Relaxed structures from a DFT study of Ti(N(CH3)2)3Cp adsorbed on Al-terminated γ-TiAl(110)

They can include metastable forms and reference structures, such as a clean host or a free molecule. Learned potentials proposed many of the starting structures, and made any amorphous part.

A slab (Al64C11H23N3Ti49, net moment 0.3 μB), relaxed in rev-vdW-DF2 with the first 64 atoms held:
150
Lattice="13.8647 0 0 -4.3372 13.1689 0 0 0 30" pbc="T T F"
Al 5.795 0.823 6
Al 12.727 0.823 6
Al 3.519 2.469 6
Al 10.452 2.469 6
Al 1.244 4.115 6
Al 8.177 4.115 6
Al -1.031 5.761 6
Al 5.901 5.761 6
Al 3.626 7.407 6
Al 10.559 7.407 6
Al 1.351 9.054 6
Al 8.283 9.054 6
Al -0.924 10.7 6
Al 6.008 10.7 6
Al -3.2 12.346 6
Al 3.733 12.346 6
Ti 3.466 0 7.404
Ti 10.399 0 7.404
Ti 1.191 1.646 7.404
Ti 8.123 1.646 7.404
Ti -1.084 3.292 7.404
Ti 5.848 3.292 7.404
Ti 3.573 4.938 7.404
Ti 10.505 4.938 7.404
Ti 1.298 6.584 7.404
Ti 8.23 6.584 7.404
Ti -0.978 8.23 7.404
Ti 5.955 8.23 7.404
Ti -3.253 9.877 7.404
Ti 3.679 9.877 7.404
Ti 1.404 11.523 7.404
Ti 8.337 11.523 7.404
Al 5.795 0.823 8.808
Al 12.727 0.823 8.808
Al 3.519 2.469 8.808
Al 10.452 2.469 8.808
Al 1.244 4.115 8.808
Al 8.177 4.115 8.808
Al -1.031 5.761 8.808
Al 5.901 5.761 8.808
Al 3.626 7.407 8.808
Al 10.559 7.407 8.808
Al 1.351 9.054 8.808
Al 8.283 9.054 8.808
Al -0.924 10.7 8.808
Al 6.008 10.7 8.808
Al -3.2 12.346 8.808
Al 3.733 12.346 8.808
Ti 3.466 0 10.212
Ti 10.399 0 10.212
Ti 1.191 1.646 10.212
Ti 8.123 1.646 10.212
Ti -1.084 3.292 10.212
Ti 5.848 3.292 10.212
Ti 3.573 4.938 10.212
Ti 10.505 4.938 10.212
Ti 1.298 6.584 10.212
Ti 8.23 6.584 10.212
Ti -0.978 8.23 10.212
Ti 5.955 8.23 10.212
Ti -3.253 9.877 10.212
Ti 3.679 9.877 10.212
Ti 1.404 11.523 10.212
Ti 8.337 11.523 10.212
Al 5.796 0.815 11.627
Al 12.725 0.82 11.626
Al 3.513 2.483 11.631
Al 10.449 2.466 11.627
Al 1.247 4.135 11.636
Al 8.176 4.113 11.629
Al -1.012 5.77 11.635
Al 5.902 5.76 11.614
Al 3.624 7.41 11.638
Al 10.575 7.406 11.63
Al 1.355 9.052 11.638
Al 8.275 9.053 11.627
Al -0.926 10.7 11.613
Al 5.994 10.692 11.633
Al -3.202 12.345 11.629
Al 3.729 12.331 11.635
Ti 3.474 0.019 13.032
Ti 10.398 0 13.049
Ti 8.121 1.636 13.046
Ti 1.184 1.652 13.041
Ti 5.833 3.278 13.034
Ti 12.769 3.276 13.048
Ti 10.513 4.934 13.042
Ti 8.247 6.598 13.032
Ti 10.603 9.859 13.032
Ti 8.327 11.517 13.045
Ti 3.574 4.989 13.076
Ti 1.356 6.663 13.136
Ti -0.928 8.247 13.073
Ti 5.923 8.212 13.054
Ti 3.641 9.824 13.094
Ti 1.395 11.484 13.057
Al 1.231 4.118 14.329
Al 8.176 4.113 14.348
Al 5.938 5.739 14.3
Al -1.024 5.751 14.328
Al 8.278 9.054 14.349
Al -0.958 10.727 14.299
Al 5.993 10.694 14.343
Al -3.202 12.344 14.347
Al 3.73 12.328 14.347
Al 5.796 0.817 14.35
Al 12.727 0.817 14.366
Al 3.51 2.484 14.357
Al 10.446 2.468 14.366
Al 10.577 7.404 14.357
Al 3.661 7.406 14.713
Al 1.337 9.075 14.716
H 5.883 8.425 16.426
H 1.47 11.494 16.437
H 1.996 5.132 16.661
H 5.746 6.172 16.724
H -0.214 6.652 16.66
H -0.586 10.541 16.721
N 1.222 9.417 16.85
H 4.551 9.524 16.814
H 4.197 5.308 16.916
N 4.041 7.443 16.851
H -0.825 8.783 16.881
H 2.973 10.654 16.852
C 4.999 8.558 17.077
C 1.904 10.717 17.093
C 4.753 6.203 17.221
C -0.197 9.621 17.209
C 1.579 5.646 17.526
C 0.414 6.447 17.525
Ti 2.256 7.889 17.914
H 5.342 8.594 18.123
H 1.792 11.044 18.139
H 4.956 6.156 18.307
H -0.327 9.777 18.295
C 2.132 5.678 18.834
C 0.246 6.976 18.833
H 3.038 5.174 19.161
H -0.548 7.643 19.158
N 2.911 8.844 19.474
C 1.306 6.498 19.639
H 1.13 9.962 19.75
H 4.606 7.598 19.75
C 3.993 8.328 20.295
C 2.034 9.661 20.294
H 4.663 9.145 20.628
H 2.547 10.584 20.628
H 1.468 6.733 20.688
H 3.608 7.829 21.209
H 1.71 9.118 21.208

A slab (Al64C11H23N3Ti49), relaxed in rev-vdW-DF2 with the first 64 atoms held:
150
Lattice="13.8647 0 0 -4.3372 13.1689 0 0 0 30" pbc="T T F"
Al 5.795 0.823 6
Al 12.727 0.823 6
Al 3.519 2.469 6
Al 10.452 2.469 6
Al 1.244 4.115 6
Al 8.177 4.115 6
Al -1.031 5.761 6
Al 5.901 5.761 6
Al 3.626 7.407 6
Al 10.559 7.407 6
Al 1.351 9.054 6
Al 8.283 9.054 6
Al -0.924 10.7 6
Al 6.008 10.7 6
Al -3.2 12.346 6
Al 3.733 12.346 6
Ti 3.466 0 7.404
Ti 10.399 0 7.404
Ti 1.191 1.646 7.404
Ti 8.123 1.646 7.404
Ti -1.084 3.292 7.404
Ti 5.848 3.292 7.404
Ti 3.573 4.938 7.404
Ti 10.505 4.938 7.404
Ti 1.298 6.584 7.404
Ti 8.23 6.584 7.404
Ti -0.978 8.23 7.404
Ti 5.955 8.23 7.404
Ti -3.253 9.877 7.404
Ti 3.679 9.877 7.404
Ti 1.404 11.523 7.404
Ti 8.337 11.523 7.404
Al 5.795 0.823 8.808
Al 12.727 0.823 8.808
Al 3.519 2.469 8.808
Al 10.452 2.469 8.808
Al 1.244 4.115 8.808
Al 8.177 4.115 8.808
Al -1.031 5.761 8.808
Al 5.901 5.761 8.808
Al 3.626 7.407 8.808
Al 10.559 7.407 8.808
Al 1.351 9.054 8.808
Al 8.283 9.054 8.808
Al -0.924 10.7 8.808
Al 6.008 10.7 8.808
Al -3.2 12.346 8.808
Al 3.733 12.346 8.808
Ti 3.466 0 10.212
Ti 10.399 0 10.212
Ti 1.191 1.646 10.212
Ti 8.123 1.646 10.212
Ti -1.084 3.292 10.212
Ti 5.848 3.292 10.212
Ti 3.573 4.938 10.212
Ti 10.505 4.938 10.212
Ti 1.298 6.584 10.212
Ti 8.23 6.584 10.212
Ti -0.978 8.23 10.212
Ti 5.955 8.23 10.212
Ti -3.253 9.877 10.212
Ti 3.679 9.877 10.212
Ti 1.404 11.523 10.212
Ti 8.337 11.523 10.212
Al 5.806 0.823 11.632
Al 12.727 0.823 11.633
Al 3.519 2.471 11.627
Al 10.458 2.464 11.639
Al 1.237 4.117 11.628
Al 8.179 4.113 11.617
Al -1.037 5.753 11.635
Al 5.902 5.761 11.625
Al 3.623 7.41 11.625
Al 10.562 7.395 11.633
Al 1.348 9.057 11.63
Al 8.282 9.051 11.625
Al -0.925 10.702 11.631
Al 6.004 10.706 11.625
Al -3.197 12.346 11.626
Al 3.739 12.354 11.637
Ti 3.475 0.012 13.046
Ti 1.193 1.659 13.046
Ti 5.847 3.283 13.033
Ti 3.572 4.944 13.036
Ti 1.294 6.592 13.047
Ti 8.239 6.585 13.032
Ti 5.949 8.228 13.037
Ti 3.672 9.879 13.049
Ti 10.606 9.866 13.044
Ti 8.328 11.513 13.037
Ti 10.415 0.03 13.078
Ti 8.166 1.671 13.072
Ti 12.755 3.267 13.081
Ti 10.497 4.886 13.076
Ti -0.978 8.232 13.051
Ti 1.405 11.525 13.053
Al 1.254 4.131 14.343
Al 8.146 4.133 14.316
Al 5.9 5.761 14.35
Al 5.998 10.686 14.335
Al -3.194 12.345 14.332
Al 5.807 0.828 14.359
Al 12.742 0.797 14.364
Al 3.524 2.479 14.36
Al -1.036 5.762 14.353
Al 3.624 7.408 14.362
Al 10.557 7.394 14.359
Al 8.277 9.043 14.355
Al 1.347 9.057 14.368
Al -0.93 10.704 14.363
Al 3.741 12.355 14.361
Al 10.489 2.444 14.749
H -0.763 3.805 16.495
H 8.13 2.505 16.616
H 9.257 4.448 16.649
H 6.389 11.972 16.567
H 0.626 1.546 16.726
H 8.815 11.513 16.679
H 8.888 0.924 16.799
N 10.26 2.568 16.844
H 11.01 4.577 16.846
C 8.934 1.963 17.151
C 10.131 4.009 17.173
C -0.558 3.29 17.433
C 0.17 2.087 17.555
C 8.914 12.098 17.613
C 6.54 12.278 17.622
H -3.992 12.628 17.579
N 7.796 13.01 17.765
H 5.674 12.887 17.922
Ti 11.752 1.654 18.209
H 8.716 1.998 18.232
H 9.959 4.172 18.252
H 6.541 11.368 18.251
H 8.939 11.376 18.453
C -0.995 3.673 18.73
C 0.164 1.71 18.925
H 12.28 4.555 18.971
H 0.615 0.817 19.35
C -0.543 2.699 19.653
N 10.723 1.415 19.838
H 10.294 3.484 20.046
H 6.81 12.532 20.141
C 10.225 2.542 20.607
C 10.716 0.222 20.667
H -0.723 2.695 20.725
H 9.16 2.396 20.873
H 5.348 13.13 20.978
H 11.302 0.382 21.596
H 10.785 2.67 21.556

A slab (Al64C11H23N3Ti49, net moment 0.6 μB), relaxed in rev-vdW-DF2 with the first 64 atoms held:
150
Lattice="13.8647 0 0 -4.3372 13.1689 0 0 0 30" pbc="T T F"
Al 5.795 0.823 6
Al 12.727 0.823 6
Al 3.519 2.469 6
Al 10.452 2.469 6
Al 1.244 4.115 6
Al 8.177 4.115 6
Al -1.031 5.761 6
Al 5.901 5.761 6
Al 3.626 7.407 6
Al 10.559 7.407 6
Al 1.351 9.054 6
Al 8.283 9.054 6
Al -0.924 10.7 6
Al 6.008 10.7 6
Al -3.2 12.346 6
Al 3.733 12.346 6
Ti 3.466 0 7.404
Ti 10.399 0 7.404
Ti 1.191 1.646 7.404
Ti 8.123 1.646 7.404
Ti -1.084 3.292 7.404
Ti 5.848 3.292 7.404
Ti 3.573 4.938 7.404
Ti 10.505 4.938 7.404
Ti 1.298 6.584 7.404
Ti 8.23 6.584 7.404
Ti -0.978 8.23 7.404
Ti 5.955 8.23 7.404
Ti -3.253 9.877 7.404
Ti 3.679 9.877 7.404
Ti 1.404 11.523 7.404
Ti 8.337 11.523 7.404
Al 5.795 0.823 8.808
Al 12.727 0.823 8.808
Al 3.519 2.469 8.808
Al 10.452 2.469 8.808
Al 1.244 4.115 8.808
Al 8.177 4.115 8.808
Al -1.031 5.761 8.808
Al 5.901 5.761 8.808
Al 3.626 7.407 8.808
Al 10.559 7.407 8.808
Al 1.351 9.054 8.808
Al 8.283 9.054 8.808
Al -0.924 10.7 8.808
Al 6.008 10.7 8.808
Al -3.2 12.346 8.808
Al 3.733 12.346 8.808
Ti 3.466 0 10.212
Ti 10.399 0 10.212
Ti 1.191 1.646 10.212
Ti 8.123 1.646 10.212
Ti -1.084 3.292 10.212
Ti 5.848 3.292 10.212
Ti 3.573 4.938 10.212
Ti 10.505 4.938 10.212
Ti 1.298 6.584 10.212
Ti 8.23 6.584 10.212
Ti -0.978 8.23 10.212
Ti 5.955 8.23 10.212
Ti -3.253 9.877 10.212
Ti 3.679 9.877 10.212
Ti 1.404 11.523 10.212
Ti 8.337 11.523 10.212
Al 5.787 0.846 11.641
Al 12.736 0.803 11.637
Al 10.461 2.458 11.625
Al 1.269 4.114 11.641
Al 8.184 4.12 11.605
Al -1.015 5.756 11.627
Al 5.912 5.78 11.635
Al 3.628 7.412 11.614
Al 10.557 7.4 11.614
Al 8.271 9.039 11.631
Al 1.334 9.056 11.627
Al -0.948 10.697 11.641
Al 6.002 10.698 11.61
Al -3.21 12.327 11.649
Al 3.723 12.359 11.625
Al 3.533 2.486 11.652
Ti 8.118 1.665 13.04
Ti -1.052 3.27 13.042
Ti 10.537 4.92 13.008
Ti 1.318 6.581 13.045
Ti 8.238 6.588 13.036
Ti -1 8.226 13.046
Ti 5.951 8.241 13.042
Ti 3.649 9.896 12.999
Ti 1.375 11.543 13.045
Ti 6.07 13.155 13.038
Ti 3.451 0.007 13.071
Ti 1.208 1.628 13.07
Ti 5.884 3.377 13.098
Ti 3.638 4.991 13.098
Ti 10.547 9.82 13.095
Ti 8.31 11.453 13.084
Al 10.469 2.46 14.347
Al 8.236 4.124 14.292
Al 10.555 7.347 14.32
Al 3.631 7.454 14.308
Al 1.34 9.063 14.348
Al 5.961 10.694 14.299
Al 3.72 12.357 14.344
Al 12.735 0.795 14.363
Al 5.79 0.855 14.365
Al 3.547 2.501 14.379
Al 1.275 4.113 14.366
Al -1.014 5.748 14.352
Al -0.954 10.691 14.367
Al -3.223 12.305 14.382
Al 6.061 5.997 14.747
Al 8.083 8.827 14.762
H 4.569 9.833 16.452
H 7.57 4.181 16.652
H 8.405 5.757 16.7
H 10.29 8.967 16.692
H 8.965 10.894 16.665
H 5.309 3.97 16.792
N 6.271 5.872 16.819
N 8.152 8.919 16.832
H 7.2 10.84 16.825
H 3.538 7.397 16.89
H 4.205 5.345 16.992
H 9.604 7.351 17.024
C 7.557 5.193 17.114
C 9.496 8.424 17.24
C 8.132 10.368 17.168
C 5.192 4.958 17.275
C 4.645 9.274 17.382
C 4.105 7.987 17.609
Ti 6.509 7.797 17.846
H 7.717 5.046 18.191
H 9.675 8.57 18.314
H 8.234 10.536 18.255
H 5.22 4.808 18.368
C 5.269 9.693 18.585
H 5.786 10.637 18.742
C 4.374 7.614 18.953
H 4.085 6.681 19.431
N 7.516 7.315 19.451
C 5.087 8.675 19.556
H 8.367 9.242 19.726
H 6.512 5.472 19.766
C 7.115 6.212 20.306
C 8.202 8.303 20.268
H 9.19 7.93 20.604
H 5.443 8.704 20.583
H 8 5.688 20.718
H 6.514 6.565 21.173
H 7.621 8.546 21.182

A slab (Al64C11H23N3Ti49), relaxed in rev-vdW-DF2 with the first 64 atoms held:
150
Lattice="13.8647 0 0 -4.3372 13.1689 0 0 0 30" pbc="T T F"
Al 5.795 0.823 6
Al 12.727 0.823 6
Al 3.519 2.469 6
Al 10.452 2.469 6
Al 1.244 4.115 6
Al 8.177 4.115 6
Al -1.031 5.761 6
Al 5.901 5.761 6
Al 3.626 7.407 6
Al 10.559 7.407 6
Al 1.351 9.054 6
Al 8.283 9.054 6
Al -0.924 10.7 6
Al 6.008 10.7 6
Al -3.2 12.346 6
Al 3.733 12.346 6
Ti 3.466 0 7.404
Ti 10.399 0 7.404
Ti 1.191 1.646 7.404
Ti 8.123 1.646 7.404
Ti -1.084 3.292 7.404
Ti 5.848 3.292 7.404
Ti 3.573 4.938 7.404
Ti 10.505 4.938 7.404
Ti 1.298 6.584 7.404
Ti 8.23 6.584 7.404
Ti -0.978 8.23 7.404
Ti 5.955 8.23 7.404
Ti -3.253 9.877 7.404
Ti 3.679 9.877 7.404
Ti 1.404 11.523 7.404
Ti 8.337 11.523 7.404
Al 5.795 0.823 8.808
Al 12.727 0.823 8.808
Al 3.519 2.469 8.808
Al 10.452 2.469 8.808
Al 1.244 4.115 8.808
Al 8.177 4.115 8.808
Al -1.031 5.761 8.808
Al 5.901 5.761 8.808
Al 3.626 7.407 8.808
Al 10.559 7.407 8.808
Al 1.351 9.054 8.808
Al 8.283 9.054 8.808
Al -0.924 10.7 8.808
Al 6.008 10.7 8.808
Al -3.2 12.346 8.808
Al 3.733 12.346 8.808
Ti 3.466 0 10.212
Ti 10.399 0 10.212
Ti 1.191 1.646 10.212
Ti 8.123 1.646 10.212
Ti -1.084 3.292 10.212
Ti 5.848 3.292 10.212
Ti 3.573 4.938 10.212
Ti 10.505 4.938 10.212
Ti 1.298 6.584 10.212
Ti 8.23 6.584 10.212
Ti -0.978 8.23 10.212
Ti 5.955 8.23 10.212
Ti -3.253 9.877 10.212
Ti 3.679 9.877 10.212
Ti 1.404 11.523 10.212
Ti 8.337 11.523 10.212
Al 5.795 0.823 11.625
Al 12.733 0.831 11.635
Al 3.517 2.471 11.617
Al 10.46 2.467 11.628
Al 1.238 4.12 11.639
Al 8.177 4.114 11.627
Al -1.031 5.762 11.632
Al 5.89 5.761 11.633
Al 3.62 7.399 11.637
Al 10.556 7.407 11.627
Al 1.355 9.047 11.626
Al 8.284 9.052 11.631
Al -0.923 10.701 11.625
Al 6.011 10.697 11.63
Al 3.736 12.343 11.626
Al -3.203 12.357 11.632
Ti 8.124 1.64 13.036
Ti 5.849 3.301 13.033
Ti 10.503 4.926 13.045
Ti 8.222 6.573 13.046
Ti -0.968 8.24 13.037
Ti -3.247 9.887 13.044
Ti 1.41 11.524 13.037
Ti -0.879 13.167 13.032
Ti 6.065 13.161 13.047
Ti 1.2 1.697 13.074
Ti -1.06 3.317 13.08
Ti 3.53 4.913 13.073
Ti 1.282 6.553 13.081
Ti 5.954 8.228 13.054
Ti 3.687 9.873 13.05
Ti 8.337 11.522 13.051
Al 5.797 0.822 14.35
Al 3.551 2.449 14.315
Al 10.442 2.454 14.342
Al 10.553 7.409 14.333
Al 1.36 9.066 14.336
Al 12.732 0.823 14.354
Al 8.173 4.105 14.359
Al -1.045 5.786 14.363
Al 5.889 5.756 14.359
Al 3.619 7.397 14.362
Al 8.289 9.05 14.363
Al -0.918 10.709 14.354
Al 6.012 10.696 14.368
Al 3.735 12.345 14.362
Al -3.199 12.358 14.358
Al 1.202 4.13 14.751
H 12.393 2.832 16.495
H 2.34 2.053 16.624
H 3.555 3.941 16.637
H 1.116 7.721 16.588
H 11.091 5.142 16.727
H -1.298 8.268 16.663
H 0.587 1.997 16.841
N 1.421 3.974 16.845
H 2.866 5.554 16.8
C 1.493 2.525 17.162
C 2.771 4.522 17.16
C 12.206 3.353 17.433
C 11.526 4.584 17.555
H 11.462 7.218 17.586
C 0.943 7.426 17.643
C -1.422 7.707 17.609
N -0.345 6.751 17.78
H 1.778 6.781 17.952
H 1.668 2.348 18.238
H 2.977 4.485 18.243
Ti -0.039 4.924 18.218
H 0.977 8.338 18.269
H -1.415 8.446 18.436
C 12.624 2.951 18.731
C 11.544 4.959 18.926
H 13.177 2.046 18.971
H 11.127 5.868 19.351
C 12.208 3.941 19.654
N 0.996 5.101 19.851
H 1.325 3.013 20.044
H 0.674 7.169 20.165
C 1.435 3.945 20.613
H 12.386 3.935 20.726
C 1.061 6.288 20.687
H 2.504 4.039 20.886
H 2.103 6.495 21.001
H 0.865 3.838 21.559
H 0.466 6.151 21.613
